Relaxed crystal structures

ZrIrPt2 (P4/mmm), relaxed in PBEsol:
{"group": "P4/mmm", "cell": {"a": 3.943, "c": 4.029}, "sites": [["Zr", "1a", 0, 0, 0], ["Ir", "1c", 0.5, 0.5, 0], ["Pt", "2e", 0, 0.5, 0.5]]}

Zr8O3N9 (R-3), relaxed in r2SCAN:
{"group": "R-3", "cell": {"a": 14.35, "c": 8.803}, "sites": [["Zr", "3b", 0, 0, 0.5], ["Zr", "9d", 0.5, 0, 0.5], ["Zr", "18f", 0.108, 0.175, 0.1453], ["Zr", "18f", 0.8945, 0.3231, 0.8576], ["N", "18f", 0.9139, 0.0715, 0.6156], ["N", "18f", 0.1695, 0.6021, 0.5569], ["O", "18f", 0.5172, 0.991, 0.2565], ["N", "18f", 0.3932, 0.3342, 0.5716]]}

Zr3W2N6 (R-3m), relaxed in r2SCAN:
{"group": "R-3m", "cell": {"a": 3.063, "c": 48.013}, "sites": [["Zr", "3a", 0, 0, 0], ["Zr", "6c", 0, 0, 0.3905], ["W", "6c", 0, 0, 0.7824], ["N", "6c", 0, 0, 0.696], ["N", "6c", 0, 0, 0.087], ["N", "6c", 0, 0, 0.1374]]}

Zr3Ta2N6 (P-3m1), relaxed in r2SCAN:
{"group": "P-3m1", "cell": {"a": 3.185, "c": 15.299}, "sites": [["Zr", "1a", 0, 0, 0], ["N", "2d", "2/3", "1/3", 0.0869], ["Zr", "2d", "1/3", "2/3", 0.1738], ["N", "2c", 0, 0, 0.2667], ["Ta", "2d", "2/3", "1/3", 0.3526], ["N", "2d", "1/3", "2/3", 0.4073]]}

Zr3Ta2N6 (R-3m), relaxed in r2SCAN:
{"group": "R-3m", "cell": {"a": 3.148, "c": 46.925}, "sites": [["Zr", "3a", 0, 0, 0], ["Zr", "6c", 0, 0, 0.3914], ["Ta", "6c", 0, 0, 0.7839], ["N", "6c", 0, 0, 0.6961], ["N", "6c", 0, 0, 0.0852], ["N", "6c", 0, 0, 0.1374]]}

Mg2Zr5Ta2N10 (R-3m), relaxed in r2SCAN:
{"group": "R-3m", "cell": {"a": 3.181, "c": 77.468}, "sites": [["Zr", "3a", 0, 0, 0], ["N", "6c", 0, 0, 0.3506], ["Zr", "6c", 0, 0, 0.7014], ["N", "6c", 0, 0, 0.0524], ["Zr", "6c", 0, 0, 0.4029], ["N", "6c", 0, 0, 0.7522], ["Mg", "6c", 0, 0, 0.1028], ["N", "6c", 0, 0, 0.4533], ["Ta", "6c", 0, 0, 0.8033], ["N", "6c", 0, 0, 0.1474]]}

Sc2Zr7O2N8 (R-3m), relaxed in r2SCAN:
{"group": "R-3m", "cell": {"a": 3.248, "c": 74.824}, "sites": [["Zr", "3a", 0, 0, 0], ["N", "6c", 0, 0, 0.6844], ["Zr", "6c", 0, 0, 0.3684], ["N", "6c", 0, 0, 0.0542], ["Zr", "6c", 0, 0, 0.4068], ["N", "6c", 0, 0, 0.7577], ["Zr", "6c", 0, 0, 0.1088], ["N", "6c", 0, 0, 0.4582], ["Sc", "6c", 0, 0, 0.8126], ["O", "6c", 0, 0, 0.1547]]}

Y2Zr7O2N8 (R-3m), relaxed in r2SCAN:
{"group": "R-3m", "cell": {"a": 3.31, "c": 76.455}, "sites": [["Zr", "3a", 0, 0, 0], ["N", "6c", 0, 0, 0.684], ["Zr", "6c", 0, 0, 0.367], ["N", "6c", 0, 0, 0.0523], ["Zr", "6c", 0, 0, 0.4043], ["N", "6c", 0, 0, 0.7545], ["Zr", "6c", 0, 0, 0.1051], ["N", "6c", 0, 0, 0.454], ["Y", "6c", 0, 0, 0.8099], ["O", "6c", 0, 0, 0.154]]}

Hf2Zr7N10 (R-3m), relaxed in r2SCAN:
{"group": "R-3m", "cell": {"a": 3.289, "c": 74.505}, "sites": [["Zr", "3a", 0, 0, 0], ["N", "6c", 0, 0, 0.6845], ["Zr", "6c", 0, 0, 0.3681], ["N", "6c", 0, 0, 0.0539], ["Zr", "6c", 0, 0, 0.4065], ["N", "6c", 0, 0, 0.7573], ["Zr", "6c", 0, 0, 0.1083], ["N", "6c", 0, 0, 0.4576], ["Hf", "6c", 0, 0, 0.8135], ["N", "6c", 0, 0, 0.1548]]}

Hf4Zr15N20 (P-3m1), relaxed in r2SCAN:
{"group": "P-3m1", "cell": {"a": 3.247, "c": 52.132}, "sites": [["Zr", "1a", 0, 0, 0], ["N", "2d", "2/3", "1/3", 0.0254], ["Zr", "2d", "1/3", "2/3", 0.0505], ["N", "2c", 0, 0, 0.0779], ["Zr", "2d", "1/3", "2/3", 0.1057], ["N", "2d", "2/3", "1/3", 0.1302], ["Zr", "2c", 0, 0, 0.1549], ["N", "2d", "1/3", "2/3", 0.1827], ["Zr", "2c", 0, 0, 0.2104], ["N", "2d", "2/3", "1/3", 0.235], ["Zr", "2d", "1/3", "2/3", 0.2596], ["N", "2c", 0, 0, 0.2874], ["Zr", "2d", "1/3", "2/3", 0.315], ["N", "2d", "2/3", "1/3", 0.3393], ["Zr", "2c", 0, 0, 0.3643], ["N", "2d", "1/3", "2/3", 0.3917], ["Hf", "2d", "2/3", "1/3", 0.4157], ["N", "2c", 0, 0, 0.4382], ["Hf", "2d", "1/3", "2/3", 0.4706], ["N", "2d", "2/3", "1/3", 0.4827]]}

Hf2Zr7N10 (R-3m), relaxed in r2SCAN:
{"group": "R-3m", "cell": {"a": 3.306, "c": 72.978}, "sites": [["Zr", "3a", 0, 0, 0], ["N", "6c", 0, 0, 0.3513], ["Zr", "6c", 0, 0, 0.7024], ["N", "6c", 0, 0, 0.0534], ["Zr", "6c", 0, 0, 0.4047], ["N", "6c", 0, 0, 0.7565], ["Zr", "6c", 0, 0, 0.1075], ["N", "6c", 0, 0, 0.457], ["Hf", "6c", 0, 0, 0.8133], ["N", "6c", 0, 0, 0.1546]]}

Sc2Zr7N10 (R-3m), relaxed in r2SCAN:
{"group": "R-3m", "cell": {"a": 3.308, "c": 73.021}, "sites": [["Zr", "3a", 0, 0, 0], ["N", "6c", 0, 0, 0.351], ["Zr", "6c", 0, 0, 0.7022], ["N", "6c", 0, 0, 0.0539], ["Zr", "6c", 0, 0, 0.405], ["N", "6c", 0, 0, 0.7546], ["Sc", "6c", 0, 0, 0.109], ["N", "6c", 0, 0, 0.456], ["Zr", "6c", 0, 0, 0.8127], ["N", "6c", 0, 0, 0.1543]]}

Sc4Zr15N20 (R-3m), relaxed in r2SCAN:
{"group": "R-3m", "cell": {"a": 3.268, "c": 152.237}, "sites": [["Zr", "3a", 0, 0, 0], ["N", "6c", 0, 0, 0.6753], ["Zr", "6c", 0, 0, 0.3506], ["N", "6c", 0, 0, 0.0259], ["Zr", "6c", 0, 0, 0.7012], ["N", "6c", 0, 0, 0.3765], ["Zr", "6c", 0, 0, 0.0519], ["N", "6c", 0, 0, 0.7272], ["Zr", "6c", 0, 0, 0.4025], ["N", "6c", 0, 0, 0.0777], ["Zr", "6c", 0, 0, 0.7531], ["N", "6c", 0, 0, 0.4285], ["Zr", "6c", 0, 0, 0.1038], ["N", "6c", 0, 0, 0.7785], ["Sc", "6c", 0, 0, 0.455], ["N", "6c", 0, 0, 0.1287], ["Sc", "6c", 0, 0, 0.8053], ["N", "6c", 0, 0, 0.4788], ["Zr", "6c", 0, 0, 0.1564], ["N", "6c", 0, 0, 0.8274]]}

Lu9Zr10N20 (R-3m), relaxed in r2SCAN:
{"group": "R-3m", "cell": {"a": 3.322, "c": 154.976}, "sites": [["Lu", "3a", 0, 0, 0], ["N", "6c", 0, 0, 0.6755], ["Zr", "6c", 0, 0, 0.3507], ["N", "6c", 0, 0, 0.0256], ["Zr", "6c", 0, 0, 0.7006], ["N", "6c", 0, 0, 0.3758], ["Lu", "6c", 0, 0, 0.0513], ["N", "6c", 0, 0, 0.7268], ["Zr", "6c", 0, 0, 0.402], ["N", "6c", 0, 0, 0.077], ["Zr", "6c", 0, 0, 0.752], ["N", "6c", 0, 0, 0.4267], ["Lu", "6c", 0, 0, 0.1033], ["N", "6c", 0, 0, 0.7777], ["Lu", "6c", 0, 0, 0.4544], ["N", "6c", 0, 0, 0.1288], ["Lu", "6c", 0, 0, 0.8056], ["N", "6c", 0, 0, 0.4797], ["Zr", "6c", 0, 0, 0.1569], ["N", "6c", 0, 0, 0.8277]]}

Lu6Zr13N20 (R-3m), relaxed in r2SCAN:
{"group": "R-3m", "cell": {"a": 3.31, "c": 153.971}, "sites": [["Zr", "3a", 0, 0, 0], ["N", "6c", 0, 0, 0.6752], ["Zr", "6c", 0, 0, 0.3502], ["N", "6c", 0, 0, 0.0254], ["Lu", "6c", 0, 0, 0.701], ["N", "6c", 0, 0, 0.3766], ["Zr", "6c", 0, 0, 0.0518], ["N", "6c", 0, 0, 0.7268], ["Zr", "6c", 0, 0, 0.4019], ["N", "6c", 0, 0, 0.077], ["Zr", "6c", 0, 0, 0.7521], ["N", "6c", 0, 0, 0.4274], ["Zr", "6c", 0, 0, 0.1025], ["N", "6c", 0, 0, 0.7771], ["Lu", "6c", 0, 0, 0.454], ["N", "6c", 0, 0, 0.1283], ["Lu", "6c", 0, 0, 0.8053], ["N", "6c", 0, 0, 0.4794], ["Zr", "6c", 0, 0, 0.1568], ["N", "6c", 0, 0, 0.8276]]}

Lu6Zr13N20 (I4/m), relaxed in r2SCAN:
{"group": "I4/m", "cell": {"a": 10.306, "c": 9.24}, "sites": [["Zr", "2b", 0, 0, 0.5], ["Zr", "8h", 0.2898, 0.0979, 0], ["Zr", "16i", 0.1963, 0.9013, 0.2422], ["Lu", "8h", 0.4046, 0.798, 0], ["Lu", "4d", 0, 0.5, 0.25], ["N", "8h", 0.2049, 0.8976, 0], ["N", "4c", 0, 0.5, 0], ["N", "8h", 0.3994, 0.303, 0], ["N", "4e", 0, 0, 0.2595], ["N", "16i", 0.2985, 0.1022, 0.2481]]}
